Relaxed point defects in As3PB4 (Pmn21)

Each is one defect in a periodic cell, named by the atoms that it adds and removes. Nearby atoms may have rearranged, and its site needn't be the most stable one. Unless it was free, the lattice is the bulk crystal's, which may come from another functional.

One interstitial As atom (As25B32P8, charge -3), loosely relaxed in r2SCAN+rVV10:
65
Lattice="6.6287 5.7399 -5.4955 6.6287 -5.7399 -5.4955 -6.6287 5.7399 -5.4955" pbc="T T T"
B 6.572 4.747 -14.555
As 8.275 3.839 -13.802
As 4.941 3.822 -13.717
P 3.313 6.733 -13.735
B 3.342 6.855 -11.779
B 9.968 0.995 -11.744
B 8.22 3.809 -11.698
B 6.629 0.862 -11.629
B 4.989 3.835 -11.641
B 1.579 4.137 -11.646
B 1.506 9.584 -11.643
As 1.657 0.582 -11.116
As 4.918 1.832 -10.987
As 8.286 1.88 -11.002
P 6.637 4.705 -11.008
As 3.345 4.988 -10.99
As 1.628 7.658 -10.982
As 2.179 2.623 -10.505
B 6.622 -0.976 -8.973
B 6.613 4.711 -9.04
B -0.009 4.794 -8.985
B 3.34 -0.885 -8.94
B 9.942 -0.863 -8.868
B -1.702 1.867 -8.909
B 4.872 1.85 -8.909
B 8.336 1.884 -8.916
B 3.304 4.918 -8.88
B -1.734 7.607 -8.921
B 1.71 7.61 -8.901
B 1.694 2.037 -8.655
As 4.92 3.816 -8.265
As 4.978 -1.913 -8.215
As 8.286 -1.901 -8.194
As 0 0.92 -8.237
As 6.613 0.934 -8.221
P 3.281 0.952 -8.201
As -1.622 3.814 -8.232
As 8.263 3.819 -8.219
As -0.017 6.681 -8.217
P 3.326 6.739 -8.228
As 1.64 3.961 -8.059
B -3.088 6.342 -6.413
B 3.287 0.892 -6.23
B -1.36 3.759 -6.179
B 4.872 3.76 -6.184
B 5.059 -1.912 -6.139
B 0.024 0.788 -6.145
B 6.585 0.912 -6.142
B 1.616 3.91 -6.014
As 5.021 -3.869 -5.486
As 3.295 -1.012 -5.489
P 6.588 -0.887 -5.467
As -1.58 1.88 -5.509
As 4.907 1.866 -5.498
As -3.081 4.528 -5.515
P 6.416 4.612 -5.539
As 1.655 1.879 -5.444
P 0.041 4.791 -5.44
As 3.318 4.825 -5.448
B 3.311 -0.945 -3.417
B -1.721 1.887 -3.435
B 1.719 1.83 -3.332
As -0.052 0.873 -2.791
P 3.357 0.878 -2.787
B -0.204 0.641 -0.793

One interstitial As atom (As25B32P8, charge +2, atomic moments summing to 0.6 μB), loosely relaxed in r2SCAN+rVV10:
65
Lattice="6.6287 5.7399 -5.4955 6.6287 -5.7399 -5.4955 -6.6287 5.7399 -5.4955" pbc="T T T"
B 6.636 4.763 -14.509
P 3.41 6.756 -13.807
As 4.991 3.831 -13.732
As 8.292 3.855 -13.718
As 1.671 5.767 -12.371
B 3.328 0.969 -11.772
B 3.412 6.753 -11.758
B 9.942 0.973 -11.75
B 5.104 3.826 -11.668
B 1.599 9.67 -11.667
B 6.636 0.865 -11.641
B 1.563 3.791 -11.598
B 8.233 3.864 -11.649
As 1.654 1.832 -10.971
As 4.971 1.894 -10.999
As 8.287 1.913 -10.995
P 6.656 4.769 -10.984
As 3.444 4.725 -10.886
As 1.653 7.791 -10.889
B 6.604 -0.992 -9.04
B -0.011 4.756 -8.955
B 6.622 4.751 -9.016
B 3.314 -0.87 -8.903
B 9.983 -0.878 -8.923
B -1.639 1.909 -8.946
B 1.706 1.865 -8.9
B 4.814 1.921 -8.942
B 8.359 1.922 -8.921
B -1.72 7.621 -8.896
B 3.316 4.872 -8.841
B 1.719 7.633 -8.84
As 8.291 -2.01 -8.332
As 6.524 0.986 -8.331
As 4.957 -1.904 -8.229
As 0.009 0.923 -8.235
P 3.289 0.96 -8.243
As -1.665 3.829 -8.224
As 1.657 3.82 -8.228
As 4.969 3.836 -8.225
As 8.29 3.857 -8.238
P -3.303 6.68 -8.24
As -0.004 6.668 -8.222
P 3.322 6.711 -8.224
B 3.304 0.963 -6.273
B 6.613 -4.88 -6.165
B 4.963 -1.915 -6.156
B 0.004 0.854 -6.162
B 1.6 3.841 -6.151
B -1.604 3.853 -6.16
B 5.034 3.857 -6.157
B 6.531 0.859 -6.114
As 4.979 -3.85 -5.504
As 3.294 -0.931 -5.479
As -1.591 1.923 -5.454
As 1.652 1.875 -5.499
As 4.913 1.93 -5.47
As -3.294 4.828 -5.478
P 0 4.764 -5.512
As 3.315 4.808 -5.5
P 6.613 4.789 -5.487
P 6.502 -1.045 -5.406
B 3.324 -0.881 -3.408
B 1.714 1.781 -3.443
B -1.707 1.882 -3.392
As -0.009 0.901 -2.734

One interstitial B atom (As24B33P8, charge +3), loosely relaxed in r2SCAN+rVV10:
65
Lattice="6.6287 5.7399 -5.4955 6.6287 -5.7399 -5.4955 -6.6287 5.7399 -5.4955" pbc="T T T"
B 6.636 4.762 -14.536
As 4.984 3.848 -13.749
As 8.265 3.814 -13.742
B 3.361 0.973 -11.82
B 9.963 0.997 -11.774
B 3.326 6.733 -11.776
B 6.68 0.858 -11.68
B 1.609 3.903 -11.675
B 5.046 3.874 -11.679
B 8.231 3.856 -11.675
B 1.619 9.6 -11.679
As 1.685 1.932 -11.089
As 5.025 1.901 -11.091
As 8.301 1.912 -11.003
As 3.33 4.826 -10.992
P 6.638 4.782 -11.002
As 1.662 7.654 -11.005
P 0.015 10.506 -11.002
B 3.097 2.307 -9.23
B -0.007 4.754 -9.063
B 6.604 -0.953 -9.048
B 4.727 2.03 -9.038
B 6.672 4.772 -9.04
B 3.31 -0.951 -8.947
B 9.944 -0.86 -8.923
B -1.757 1.906 -8.93
B 1.597 1.855 -8.898
B 8.316 1.908 -8.94
B 3.354 4.953 -8.917
B -1.697 7.621 -8.934
B 1.705 7.635 -8.936
As 8.295 -1.863 -8.251
As 6.627 0.933 -8.254
As 8.318 3.851 -8.251
As 0.025 6.663 -8.254
As 4.998 -1.928 -8.248
As -0.078 0.904 -8.223
P 9.924 0.966 -8.244
As -1.646 3.845 -8.249
As 1.694 3.934 -8.215
As 5.007 3.946 -8.226
P 3.323 6.76 -8.248
P 3.309 0.754 -8.124
B 6.625 -4.891 -6.161
B 5.041 -1.89 -6.181
B 0.004 0.886 -6.157
B 6.631 0.888 -6.188
B 3.323 0.955 -6.213
B -1.583 3.864 -6.183
B 1.628 3.856 -6.151
B 5.04 3.869 -6.163
As 4.986 -3.829 -5.497
As 3.32 -0.957 -5.49
P 6.622 -0.953 -5.528
As -1.652 1.92 -5.497
As 1.652 1.91 -5.498
As 4.988 1.921 -5.508
As -3.306 4.816 -5.516
P 0.009 4.774 -5.519
As 3.328 4.834 -5.497
B 3.329 -0.865 -3.429
B -1.697 1.89 -3.432
B 1.713 1.903 -3.428
P 3.332 0.979 -2.788
As 0.019 0.939 -2.748

One interstitial B atom (As24B33P8, charge +2, atomic moments summing to 0.6 μB), loosely relaxed in r2SCAN+rVV10:
65
Lattice="6.6287 5.7399 -5.4955 6.6287 -5.7399 -5.4955 -6.6287 5.7399 -5.4955" pbc="T T T"
B 6.721 4.769 -14.56
As 8.334 3.826 -13.715
As 4.986 3.858 -13.747
B 3.371 0.959 -11.791
B 9.936 0.977 -11.772
B 3.321 6.716 -11.764
B 6.648 0.865 -11.66
B 1.586 3.931 -11.688
B 5.045 3.857 -11.665
B 1.636 9.568 -11.679
B 8.24 3.851 -11.646
As 1.776 1.979 -11.061
As 5.005 1.901 -10.995
As 8.286 1.897 -10.987
As 3.33 4.822 -10.988
P 6.641 4.759 -10.979
As 1.665 7.631 -10.987
B 0.734 0.507 -9.917
B 6.639 -0.973 -9.027
B 1.735 1.805 -8.967
B -0.009 4.759 -9.026
B 6.637 4.75 -8.996
B 3.349 -0.894 -8.898
B 9.959 -0.853 -8.92
B -1.824 1.945 -8.914
B 4.904 1.881 -8.919
B 8.319 1.877 -8.915
B 3.31 4.859 -8.914
B -1.684 7.639 -8.923
B 1.722 7.622 -8.915
As 8.301 -1.885 -8.256
As 1.644 3.82 -8.26
As 8.302 3.827 -8.251
P -3.287 6.721 -8.26
As 4.997 -1.916 -8.239
P 3.332 0.932 -8.24
As 6.614 0.93 -8.243
As -0.162 1.015 -8.17
P 9.899 0.971 -8.24
As 4.959 3.832 -8.25
As -1.678 3.875 -8.231
As 0.019 6.667 -8.237
P 3.314 6.697 -8.242
B 3.324 0.976 -6.27
B 5.034 -1.875 -6.171
B 6.633 0.882 -6.17
B 1.595 3.844 -6.175
B 4.982 3.847 -6.183
B -1.592 3.858 -6.158
B 6.625 -4.871 -6.055
B 0.025 0.863 -6.093
As 4.932 -3.807 -5.481
As 3.321 -0.923 -5.491
P 6.612 -0.946 -5.499
As -1.65 1.906 -5.478
As 1.68 1.909 -5.484
As 4.986 1.903 -5.498
P 6.642 4.675 -5.549
As -3.306 4.809 -5.48
P 0.004 4.774 -5.502
As 3.303 4.822 -5.499
B 3.315 -0.851 -3.419
B -1.7 1.867 -3.381
B 1.735 1.893 -3.398
As 0.033 0.915 -2.718

P in place of one B atom (As24B31P9, charge +2), loosely relaxed in r2SCAN+rVV10:
64
Lattice="6.6287 5.7399 -5.4955 6.6287 -5.7399 -5.4955 -6.6287 5.7399 -5.4955" pbc="T T T"
B 6.63 4.754 -14.515
As 4.978 3.828 -13.728
As 8.287 3.837 -13.736
P 3.313 6.72 -13.733
B 3.317 0.97 -11.766
B 9.945 1.02 -11.781
B 3.312 6.732 -11.766
B 6.619 0.907 -11.667
B 1.597 3.859 -11.664
B 5.026 3.851 -11.661
B 8.224 3.854 -11.664
B 1.599 9.589 -11.664
As 1.651 1.888 -11.013
As 4.957 1.915 -10.986
As 8.28 1.912 -10.981
As 3.326 4.826 -11.009
P 6.621 4.752 -10.992
As 1.654 7.646 -10.987
P 0.017 10.509 -10.994
B 6.612 -0.967 -8.986
B -0.034 4.782 -9.045
B 6.632 4.758 -9.018
B 3.31 -0.879 -8.911
B 9.955 -0.863 -8.87
B 1.715 1.841 -8.936
B -1.715 1.886 -8.909
B 4.913 1.884 -8.911
B 8.344 1.887 -8.909
B 3.349 4.891 -8.93
B -1.721 7.623 -8.911
B 1.714 7.63 -8.913
As 1.668 3.833 -8.45
As 8.287 -1.901 -8.254
P 3.321 0.954 -8.256
P 3.314 6.718 -8.256
As 4.956 -1.909 -8.238
As -0.007 0.919 -8.246
As 6.629 0.944 -8.231
As -1.667 3.837 -8.247
As 4.976 3.835 -8.248
As 8.29 3.837 -8.24
P -3.305 6.696 -8.237
As 0 6.676 -8.248
B 3.345 0.953 -6.287
B 6.623 -4.879 -6.159
B 5.031 -1.883 -6.172
B -0.033 0.841 -6.173
B 6.631 0.881 -6.162
P 1.606 3.844 -6.182
B 5.063 3.842 -6.177
B -1.633 3.85 -6.173
As 4.99 -3.821 -5.49
As 3.318 -0.95 -5.489
P 6.617 -0.953 -5.521
As -1.657 1.905 -5.487
As 4.977 1.902 -5.488
As -3.335 4.81 -5.49
As 1.66 1.714 -5.438
P -0.149 4.866 -5.444
As 3.468 4.911 -5.437
B 3.311 -0.873 -3.411
B -1.71 1.886 -3.416
B 1.714 1.869 -3.378
As -0.011 0.918 -2.733

P in place of one B atom (As24B31P9, charge +1, atomic moments summing to 0.4 μB), loosely relaxed in r2SCAN+rVV10:
64
Lattice="6.6287 5.7399 -5.4955 6.6287 -5.7399 -5.4955 -6.6287 5.7399 -5.4955" pbc="T T T"
B 6.629 4.752 -14.519
As 4.979 3.83 -13.727
As 8.287 3.836 -13.738
P 3.317 6.721 -13.729
B 3.318 0.964 -11.767
B 9.967 1.026 -11.778
B 3.305 6.733 -11.761
B 6.604 0.908 -11.666
B 8.226 3.846 -11.662
B 1.598 3.86 -11.686
B 5.017 3.853 -11.656
B 1.599 9.59 -11.66
As 1.654 1.893 -11.019
As 4.954 1.916 -10.987
As 8.284 1.897 -10.986
P 6.616 4.745 -10.995
As 3.316 4.829 -11.007
As 1.651 7.65 -10.984
P 0.027 10.505 -10.995
B 6.585 -0.957 -9
B -0.025 4.78 -9.041
B 6.629 4.755 -9.023
B 3.309 -0.88 -8.915
B 9.979 -0.85 -8.888
B -1.713 1.888 -8.907
B 1.714 1.852 -8.934
B 4.909 1.884 -8.91
B 8.345 1.884 -8.91
B 3.337 4.886 -8.922
B -1.721 7.623 -8.912
B 1.714 7.626 -8.908
As 1.662 3.832 -8.394
As 8.286 -1.897 -8.298
P 3.316 0.951 -8.257
P 3.318 6.716 -8.251
As 4.953 -1.906 -8.234
As -0.005 0.916 -8.247
As 6.626 0.944 -8.229
As -1.665 3.842 -8.248
As 4.973 3.838 -8.249
As 8.289 3.836 -8.242
P -3.306 6.693 -8.24
As -0.003 6.674 -8.244
B 3.339 0.941 -6.289
B 6.625 -4.882 -6.16
B 5.041 -1.875 -6.166
B -0.035 0.824 -6.176
B 6.633 0.885 -6.158
B 5.094 3.848 -6.182
B -1.655 3.853 -6.178
P 1.601 3.861 -6.106
As 4.997 -3.814 -5.49
As 3.325 -0.953 -5.491
P 6.628 -0.948 -5.522
As -1.656 1.904 -5.493
As 4.97 1.904 -5.493
As -3.34 4.802 -5.494
As 1.651 1.684 -5.45
P -0.222 4.884 -5.444
As 3.566 4.941 -5.435
B 3.313 -0.875 -3.416
B -1.712 1.885 -3.417
B 1.712 1.852 -3.393
As -0.011 0.914 -2.736

As in place of one B atom (As25B31P8, charge +2), loosely relaxed in r2SCAN+rVV10:
64
Lattice="6.6287 5.7399 -5.4955 6.6287 -5.7399 -5.4955 -6.6287 5.7399 -5.4955" pbc="T T T"
B 6.631 4.753 -14.513
As 4.979 3.826 -13.725
As 8.286 3.836 -13.732
P 3.316 6.725 -13.729
B 3.315 0.966 -11.766
B 9.953 1.031 -11.779
B 3.315 6.739 -11.765
B 6.606 0.921 -11.664
B 5.021 3.85 -11.662
B 1.597 3.863 -11.67
B 8.224 3.85 -11.66
B 1.599 9.588 -11.663
As 1.649 1.883 -11.023
As 4.944 1.924 -10.983
As 8.279 1.908 -10.98
P 6.615 4.742 -10.989
As 3.331 4.834 -11.017
As 1.655 7.648 -10.984
P 0.024 10.505 -10.992
B -0.037 4.787 -9.059
B 6.601 -0.958 -8.979
B 1.715 1.835 -8.95
B 6.631 4.756 -9.015
B 3.306 -0.882 -8.909
B 9.962 -0.857 -8.863
B -1.712 1.889 -8.906
B 4.909 1.887 -8.908
B 8.345 1.887 -8.908
B 3.354 4.896 -8.943
B -1.722 7.622 -8.91
B 1.714 7.631 -8.91
As 1.671 3.832 -8.516
As 8.285 -1.9 -8.265
P 3.319 0.951 -8.257
P 3.315 6.719 -8.256
As 4.954 -1.909 -8.235
As -0.006 0.918 -8.245
As 6.628 0.951 -8.228
As -1.663 3.839 -8.245
As 4.973 3.836 -8.245
As 8.29 3.836 -8.239
P -3.304 6.692 -8.233
As -0.001 6.676 -8.246
B 3.351 0.934 -6.286
B 6.621 -4.884 -6.159
B 5.037 -1.885 -6.175
B -0.036 0.826 -6.171
B 6.631 0.889 -6.163
As 1.613 3.838 -6.192
B 5.075 3.845 -6.173
B -1.646 3.857 -6.169
As 4.998 -3.813 -5.489
As 3.326 -0.965 -5.488
P 6.614 -0.945 -5.531
As -1.652 1.909 -5.485
As 4.975 1.902 -5.486
As -3.344 4.808 -5.489
As 1.665 1.654 -5.421
P -0.196 4.897 -5.424
As 3.514 4.938 -5.42
B 3.313 -0.876 -3.411
B -1.709 1.886 -3.415
B 1.715 1.859 -3.371
As -0.013 0.916 -2.729

As in place of one B atom (As25B31P8, charge +1, atomic moments summing to 0.5 μB), loosely relaxed in r2SCAN+rVV10:
64
Lattice="6.6287 5.7399 -5.4955 6.6287 -5.7399 -5.4955 -6.6287 5.7399 -5.4955" pbc="T T T"
B 6.628 4.75 -14.518
As 4.979 3.829 -13.723
As 8.285 3.837 -13.735
P 3.319 6.728 -13.725
B 3.319 0.957 -11.767
B 9.969 1.036 -11.778
B 3.307 6.744 -11.761
B 6.594 0.928 -11.662
B 8.226 3.847 -11.66
B 1.599 3.862 -11.687
B 5.011 3.855 -11.658
B 1.597 9.589 -11.661
As 1.652 1.882 -11.031
As 4.944 1.928 -10.986
As 8.282 1.901 -10.984
P 6.609 4.736 -10.994
As 3.321 4.841 -11.018
As 1.651 7.652 -10.981
P 0.029 10.5 -10.996
B -0.024 4.784 -9.055
B 6.576 -0.945 -8.985
B 1.716 1.843 -8.952
B 6.627 4.753 -9.022
B 3.308 -0.884 -8.914
B 9.983 -0.844 -8.875
B -1.711 1.891 -8.906
B 4.908 1.887 -8.908
B 8.345 1.886 -8.909
B 3.341 4.892 -8.94
B -1.722 7.622 -8.911
B 1.714 7.629 -8.905
As 1.669 3.828 -8.464
As 8.285 -1.9 -8.301
P 3.317 0.948 -8.26
P 3.317 6.716 -8.253
As 4.951 -1.908 -8.229
As -0.004 0.915 -8.248
As 6.625 0.953 -8.222
As -1.658 3.844 -8.247
As 4.969 3.839 -8.248
As 8.29 3.838 -8.242
P -3.302 6.688 -8.235
As -0.003 6.674 -8.243
B 3.348 0.92 -6.29
B 6.622 -4.889 -6.161
B 5.048 -1.881 -6.168
B -0.038 0.811 -6.176
B 6.632 0.893 -6.157
B 5.094 3.849 -6.179
B -1.662 3.858 -6.174
As 1.61 3.852 -6.12
As 5.003 -3.809 -5.491
As 3.336 -0.968 -5.491
P 6.625 -0.94 -5.53
As -1.651 1.908 -5.49
As 4.967 1.905 -5.491
As -3.348 4.797 -5.492
As 1.66 1.607 -5.427
P -0.276 4.93 -5.412
As 3.598 4.969 -5.412
B 3.318 -0.878 -3.416
B 1.715 1.837 -3.385
B -1.711 1.885 -3.416
As -0.013 0.911 -2.733

B in place of one P atom (As60B81P19, charge -2), relaxed in r2SCAN+rVV10:
160
Lattice="13.2573 0 0 6.6287 -5.7399 -10.9911 6.6287 11.4799 -5.4955" pbc="T T T"
B 13.257 4.768 -14.507
B 19.887 4.763 -14.508
B 11.536 1.882 -14.4
B 14.98 1.882 -14.399
B 18.181 1.874 -14.397
B 21.592 1.873 -14.397
B 16.575 4.866 -14.398
B 23.196 4.865 -14.399
As 13.258 0.932 -13.733
As 19.887 0.908 -13.693
P 16.579 0.962 -13.734
P 23.195 0.961 -13.735
As 11.595 3.839 -13.738
As 14.919 3.839 -13.737
As 18.227 3.831 -13.735
As 21.545 3.829 -13.735
As 13.257 6.684 -13.74
P 16.567 6.71 -13.746
As 19.887 6.676 -13.736
P 23.206 6.709 -13.746
B 9.936 0.971 -11.752
B 16.578 0.971 -11.752
B 16.57 6.713 -11.764
B 23.201 6.714 -11.765
B 18.29 3.833 -11.652
B 21.482 3.833 -11.651
B 11.66 3.853 -11.656
B 14.855 3.854 -11.654
B 13.257 6.616 -11.655
B 19.885 6.61 -11.651
B 11.645 -1.873 -11.65
B 14.867 -1.872 -11.649
B 8.08 -1.803 -11.6
B 18.431 -1.802 -11.601
B 19.885 0.711 -11.594
B 13.257 0.877 -11.648
As 8.265 -3.79 -10.996
As 11.6 -3.832 -10.991
As 14.916 -3.832 -10.992
As 18.248 -3.791 -10.997
P 13.257 -0.967 -10.996
B 19.886 -0.964 -10.99
As 9.895 -0.947 -10.994
As 16.618 -0.947 -10.993
As 11.598 1.896 -10.992
As 14.918 1.897 -10.992
As 18.267 1.863 -10.997
As 21.506 1.863 -10.997
As 9.938 4.8 -10.991
P 13.258 4.775 -10.997
As 16.58 4.8 -10.99
P 19.887 4.765 -10.998
As 11.604 7.647 -10.998
As 14.911 7.647 -10.997
As 18.233 7.642 -10.993
As 21.54 7.642 -10.993
B 6.628 -0.977 -9.178
B 13.257 -0.976 -9.015
B 13.259 4.763 -9.017
B 19.887 4.76 -9.016
B 11.539 -3.853 -8.908
B 14.977 -3.853 -8.909
B 8.346 -3.846 -8.914
B 18.169 -3.846 -8.916
B 9.935 -0.878 -8.91
B 16.58 -0.878 -8.91
B 8.34 1.877 -8.915
B 11.537 1.883 -8.911
B 14.979 1.883 -8.91
B 18.175 1.877 -8.916
B 9.943 4.863 -8.907
B 16.575 4.863 -8.906
B 8.347 7.625 -8.909
B 11.54 7.625 -8.914
B 14.975 7.625 -8.913
B 18.168 7.625 -8.909
As 8.257 -1.883 -8.271
As 18.257 -1.883 -8.272
As 6.629 0.897 -8.266
P 9.938 0.961 -8.251
P 16.577 0.961 -8.25
As 11.59 -1.896 -8.248
As 14.925 -1.896 -8.247
As 13.258 0.935 -8.24
As 8.291 3.827 -8.248
As 11.597 3.836 -8.244
As 14.921 3.837 -8.243
As 18.226 3.827 -8.248
P 9.945 6.703 -8.246
As 13.257 6.674 -8.241
P 16.571 6.702 -8.246
As 19.886 6.67 -8.24
As 8.29 9.58 -8.241
As 11.596 9.579 -8.243
As 14.918 9.579 -8.243
As 18.224 9.58 -8.241
B 9.944 0.978 -6.269
B 16.569 0.978 -6.269
B 9.945 6.716 -6.264
B 16.569 6.715 -6.264
B 5.032 -1.883 -6.181
B 8.223 -1.883 -6.18
B 11.659 -1.883 -6.165
B 14.854 -1.883 -6.164
B 6.628 0.874 -6.173
B 13.256 0.879 -6.155
B 8.227 3.856 -6.164
B 11.661 3.857 -6.165
B 14.852 3.857 -6.164
B 18.287 3.855 -6.165
B 6.628 6.616 -6.155
B 13.256 6.615 -6.16
B 8.224 9.598 -6.157
B 11.658 9.596 -6.161
B 14.855 9.595 -6.16
B 18.289 9.597 -6.158
P 6.629 -0.964 -5.506
P 13.257 -0.963 -5.499
As 9.939 -0.935 -5.497
As 16.576 -0.935 -5.496
As 4.979 1.9 -5.498
As 8.278 1.901 -5.498
As 11.603 1.906 -5.49
As 14.912 1.905 -5.49
P 6.629 4.774 -5.499
As 9.946 4.804 -5.486
P 13.257 4.776 -5.5
As 16.57 4.803 -5.487
As 8.284 7.644 -5.492
As 11.608 7.643 -5.487
As 14.908 7.64 -5.488
As 18.233 7.643 -5.492
P 6.629 10.524 -5.498
P 13.258 10.517 -5.499
As 9.942 10.556 -5.492
As 16.573 10.555 -5.492
B 6.628 -0.975 -3.523
B 13.257 -0.97 -3.517
B 6.629 4.76 -3.517
B 13.258 4.765 -3.533
B 3.314 -0.869 -3.409
B 9.943 -0.87 -3.409
B 4.909 1.887 -3.414
B 8.349 1.887 -3.413
B 11.544 1.902 -3.408
B 14.971 1.901 -3.407
B 9.958 4.861 -3.402
B 16.557 4.86 -3.402
As 6.629 0.936 -2.745
As 13.258 0.941 -2.736
P 3.308 0.973 -2.747
P 9.95 0.973 -2.748
As 4.96 3.84 -2.744
As 8.297 3.841 -2.743
As 11.619 3.851 -2.707
As 14.896 3.851 -2.707
B 3.298 0.991 -0.763
B 9.957 0.989 -0.765
B 6.628 0.88 -0.659
B 13.256 0.884 -0.65

B in place of one As atom (As59B81P20, charge -2), relaxed in r2SCAN+rVV10:
160
Lattice="13.2573 0 0 6.6287 -5.7399 -10.9911 6.6287 11.4799 -5.4955" pbc="T T T"
B 13.258 4.774 -14.513
B 19.885 4.767 -14.51
B 11.534 1.884 -14.403
B 14.975 1.889 -14.402
B 18.174 1.884 -14.402
B 21.603 1.881 -14.404
B 16.57 4.872 -14.407
B 23.201 4.866 -14.401
As 13.293 6.7 -13.779
P 16.539 6.726 -13.789
As 13.256 0.936 -13.734
As 19.89 0.922 -13.732
P 16.573 0.967 -13.741
P 23.197 0.953 -13.74
As 11.601 3.842 -13.744
As 14.918 3.847 -13.742
As 18.219 3.842 -13.745
As 21.546 3.837 -13.741
As 19.879 6.682 -13.742
P 23.206 6.71 -13.748
B 9.937 0.943 -11.758
B 16.573 0.974 -11.76
B 16.563 6.723 -11.795
B 23.199 6.717 -11.765
B 14.854 -1.883 -11.651
B 11.66 3.85 -11.662
B 18.291 3.848 -11.663
B 21.483 3.849 -11.657
B 14.854 3.857 -11.66
B 13.258 6.619 -11.68
B 19.883 6.616 -11.656
B 8.223 -2.121 -11.575
B 11.656 -1.887 -11.644
B 18.291 -1.891 -11.646
B 19.898 0.835 -11.647
B 13.258 0.873 -11.65
B 8.285 -3.842 -10.996
As 11.542 -3.842 -10.998
As 14.911 -3.839 -10.993
As 18.297 -3.846 -10.994
As 9.907 -0.99 -10.993
P 13.254 -0.969 -10.993
P 19.921 -1.025 -10.996
As 16.577 -0.94 -10.988
As 11.596 1.89 -10.996
As 14.913 1.904 -10.994
As 18.247 1.888 -10.995
As 21.542 1.888 -10.995
As 9.945 4.803 -10.991
P 13.257 4.781 -11.004
As 16.575 4.812 -11
P 19.887 4.773 -10.998
As 11.608 7.643 -10.999
As 14.908 7.643 -11.002
As 18.227 7.643 -11
As 21.538 7.644 -10.991
B 8.35 -3.86 -9.148
B 6.636 -0.986 -9.018
B 13.256 -0.976 -9.013
B 13.258 4.768 -9.021
B 19.886 4.764 -9.015
B 11.533 -3.854 -8.919
B 14.975 -3.855 -8.909
B 18.176 -3.857 -8.915
B 9.938 -0.881 -8.911
B 16.575 -0.876 -8.905
B 8.347 1.881 -8.911
B 11.539 1.883 -8.914
B 14.976 1.886 -8.914
B 18.172 1.883 -8.913
B 9.945 4.866 -8.905
B 16.573 4.869 -8.912
B 8.346 7.631 -8.907
B 11.539 7.633 -8.911
B 14.974 7.628 -8.916
B 18.167 7.633 -8.912
As 8.293 -1.947 -8.285
P 9.944 0.956 -8.252
As 11.591 -1.902 -8.246
As 14.919 -1.9 -8.24
As 18.23 -1.905 -8.245
As 6.63 0.923 -8.245
As 13.257 0.935 -8.242
P 16.574 0.965 -8.249
As 8.291 3.835 -8.244
As 11.599 3.837 -8.244
As 14.919 3.841 -8.246
As 18.223 3.836 -8.243
P 9.944 6.708 -8.246
As 13.257 6.678 -8.241
P 16.571 6.709 -8.249
As 19.885 6.677 -8.24
As 8.288 9.585 -8.232
As 11.588 9.59 -8.238
As 14.917 9.581 -8.245
As 18.231 9.59 -8.238
B 9.943 0.976 -6.269
B 16.568 0.979 -6.271
B 9.942 6.719 -6.263
B 16.575 6.721 -6.266
B 5.026 -1.88 -6.163
B 8.223 -1.889 -6.188
B 11.662 -1.88 -6.163
B 14.852 -1.879 -6.157
B 6.625 0.876 -6.159
B 13.257 0.878 -6.163
B 8.224 3.858 -6.161
B 11.661 3.855 -6.159
B 14.853 3.859 -6.167
B 18.285 3.855 -6.159
B 6.628 6.619 -6.154
B 13.253 6.619 -6.155
B 11.638 9.62 -6.154
B 14.852 9.605 -6.161
B 18.312 9.625 -6.155
B 8.226 9.606 -6.148
P 6.632 -0.967 -5.506
P 13.257 -0.957 -5.492
As 9.938 -0.938 -5.499
As 16.57 -0.927 -5.482
As 4.97 1.9 -5.487
As 8.281 1.902 -5.494
As 11.607 1.899 -5.489
As 14.909 1.905 -5.501
P 6.627 4.778 -5.496
As 9.945 4.807 -5.489
P 13.26 4.775 -5.493
As 16.569 4.806 -5.484
As 14.911 7.648 -5.497
As 8.283 7.652 -5.494
As 11.602 7.657 -5.494
As 18.238 7.657 -5.495
P 13.25 10.525 -5.501
P 6.658 10.576 -5.5
As 9.916 10.608 -5.496
As 16.578 10.554 -5.495
B 6.626 -0.972 -3.521
B 13.262 -0.955 -3.508
B 13.271 4.749 -3.509
B 6.623 4.763 -3.514
B 3.306 -0.853 -3.392
B 9.944 -0.871 -3.41
B 4.89 1.882 -3.398
B 8.347 1.884 -3.409
B 11.558 1.88 -3.404
B 14.971 1.887 -3.437
B 16.556 4.85 -3.397
B 9.947 4.864 -3.404
As 6.62 0.939 -2.74
P 3.279 0.987 -2.702
P 9.952 0.969 -2.747
As 13.288 0.952 -2.693
As 4.962 3.836 -2.737
As 8.289 3.839 -2.744
As 11.601 3.835 -2.739
As 14.915 3.802 -2.696
B 9.966 0.988 -0.763
B 6.604 0.888 -0.655
B 3.115 1.093 -0.69
B 13.455 0.99 -0.579
